Relaxed point defects in W2V2AlC3 (P63/mmc)

Each is one defect in a periodic cell, named by the atoms that it adds and removes. Nearby atoms may have rearranged, and its site needn't be the most stable one. Unless it was free, the lattice is the bulk crystal's, which may come from another functional.

One Al vacancy (Al17C54V36W36), relaxed in r2SCAN:
143
Lattice="-8.8634 0 0 4.4317 -7.676 0 0 0 23.4873" pbc="T T T"
C -1.48 -7.674 0.008
C 1.48 -7.674 0.008
C -2.955 -5.117 0.008
C 0 -5.116 0.003
C 2.955 -5.117 0.008
C -4.432 -2.562 0.008
C -1.476 -2.559 0.003
C 1.476 -2.559 0.003
C 0 0 0.008
V -2.963 -6.818 1.234
V 0 -6.821 1.232
V 2.963 -6.818 1.234
V -4.432 -4.274 1.234
V -1.479 -4.265 1.221
V 1.479 -4.265 1.221
V -5.911 -1.707 1.232
V -2.953 -1.707 1.232
V 0 -1.704 1.221
C -1.479 -5.961 2.414
C 1.479 -5.961 2.414
C -5.916 -3.417 2.414
C -2.948 -3.417 2.414
C 0 -3.412 2.414
C -7.395 -0.856 2.414
C -4.432 -0.853 2.404
C -1.469 -0.856 2.414
C -4.432 -5.97 2.456
W -1.481 -7.674 3.616
W 1.481 -7.674 3.616
W -2.937 -5.107 3.618
W 0 -5.113 3.63
W 2.937 -5.107 3.618
W -4.432 -2.563 3.616
W -1.474 -2.561 3.63
W 1.474 -2.561 3.63
W 0 -0.02 3.618
Al -1.55 -5.979 5.872
Al 1.55 -5.979 5.872
Al -5.865 -3.47 5.872
Al -2.998 -3.47 5.872
Al 0 -3.412 5.872
Al -4.432 -0.853 5.872
Al -7.415 -0.786 5.872
Al -1.449 -0.786 5.872
W -1.481 -7.674 8.128
W 1.481 -7.674 8.128
W -2.937 -5.107 8.126
W 0 -5.113 8.113
W 2.937 -5.107 8.126
W -4.432 -2.563 8.128
W -1.474 -2.561 8.113
W 1.474 -2.561 8.113
W 0 -0.02 8.126
C -4.432 -5.97 9.287
C -1.479 -5.961 9.329
C 1.479 -5.961 9.329
C -5.916 -3.417 9.329
C -2.948 -3.417 9.329
C 0 -3.412 9.329
C -7.395 -0.856 9.329
C -4.432 -0.853 9.34
C -1.469 -0.856 9.329
V -2.963 -6.818 10.509
V 0 -6.821 10.511
V 2.963 -6.818 10.509
V -4.432 -4.274 10.509
V -1.479 -4.265 10.523
V 1.479 -4.265 10.523
V -5.911 -1.707 10.511
V -2.953 -1.707 10.511
V 0 -1.704 10.523
C -1.48 -7.674 11.735
C 1.48 -7.674 11.735
C -2.955 -5.117 11.736
C 0 -5.116 11.74
C 2.955 -5.117 11.736
C -4.432 -2.562 11.735
C -1.476 -2.559 11.74
C 1.476 -2.559 11.74
C 0 0 11.736
V -4.432 -5.97 12.958
V -1.479 -5.968 12.961
V 1.479 -5.968 12.961
V -5.91 -3.414 12.961
V -2.954 -3.414 12.961
V 0 -3.412 12.967
V -7.389 -0.852 12.961
V -4.432 -0.853 12.968
V -1.475 -0.852 12.961
C -2.955 -6.823 14.147
C 0 -6.822 14.146
C 2.955 -6.823 14.147
C -4.432 -4.265 14.147
C -1.478 -4.265 14.149
C 1.478 -4.265 14.149
C -5.91 -1.706 14.146
C -2.954 -1.706 14.146
C 0 -1.705 14.149
W 4.432 -7.675 15.357
W -2.955 -5.118 15.357
W 0 -5.119 15.356
W 2.955 -5.118 15.357
W -7.385 -2.558 15.356
W -4.432 -2.558 15.356
W -1.478 -2.558 15.356
W -5.908 0 15.356
W -2.955 0 15.356
Al -2.953 -6.824 17.615
Al 0 -6.825 17.615
Al 2.953 -6.824 17.615
Al -4.432 -4.262 17.615
Al -1.477 -4.264 17.615
Al 1.477 -4.264 17.615
Al -5.907 -1.705 17.615
Al -2.956 -1.705 17.615
Al 0 -1.706 17.615
W 4.432 -7.675 19.873
W -2.955 -5.118 19.873
W 0 -5.119 19.875
W 2.955 -5.118 19.873
W -7.385 -2.558 19.875
W -4.432 -2.558 19.875
W -1.478 -2.558 19.875
W -5.908 0 19.875
W -2.955 0 19.875
C -2.955 -6.823 21.084
C 0 -6.822 21.085
C 2.955 -6.823 21.084
C -4.432 -4.265 21.084
C -1.478 -4.265 21.082
C 1.478 -4.265 21.082
C -5.91 -1.706 21.085
C -2.954 -1.706 21.085
C 0 -1.705 21.082
V -4.432 -5.97 22.272
V -1.479 -5.968 22.27
V 1.479 -5.968 22.27
V -5.91 -3.414 22.27
V -2.954 -3.414 22.27
V 0 -3.412 22.264
V -7.389 -0.853 22.27
V -4.432 -0.853 22.263
V -1.475 -0.853 22.27
